Relaxed structures: ScPbPBr2

In ScPbPBr2, every P atom was replaced by As or Sb. Each began in the structure of ScPbPBr2, and the atoms and the lattice relaxed within its symmetry.

ScPbAsBr2 (P-6m2), unstable to distortion according to a learned potential, relaxed in rVV10:
{"group": "P-6m2", "cell": {"a": 4.392, "c": 11.344}, "sites": [["As", "1e", "2/3", "1/3", 0], ["Br", "2i", "2/3", "1/3", 0.3362], ["Pb", "1d", "1/3", "2/3", 0.5], ["Sc", "1a", 0, 0, 0]]}

ScPbSbBr2 (P-6m2), unstable to distortion according to a learned potential, relaxed in rVV10:
{"group": "P-6m2", "cell": {"a": 4.661, "c": 11.386}, "sites": [["Br", "2i", "2/3", "1/3", 0.344], ["Pb", "1d", "1/3", "2/3", 0.5], ["Sb", "1e", "2/3", "1/3", 0], ["Sc", "1a", 0, 0, 0]]}

ScPbAsBr2 (P-6m2), held on the lattice of ScPbPBr2, relaxed in r2SCAN+rVV10:
{"group": "P-6m2", "cell": {"a": 4.256, "c": 11.618}, "sites": [["As", "1e", "2/3", "1/3", 0], ["Br", "2i", "2/3", "1/3", 0.3411], ["Pb", "1d", "1/3", "2/3", 0.5], ["Sc", "1a", 0, 0, 0]]}

ScPbAsBr2 (P-6m2), held on the lattice of ScPbPBr2, relaxed in rVV10:
{"group": "P-6m2", "cell": {"a": 4.283, "c": 11.324}, "sites": [["As", "1e", "2/3", "1/3", 0], ["Br", "2i", "2/3", "1/3", 0.3325], ["Pb", "1d", "1/3", "2/3", 0.5], ["Sc", "1a", 0, 0, 0]]}
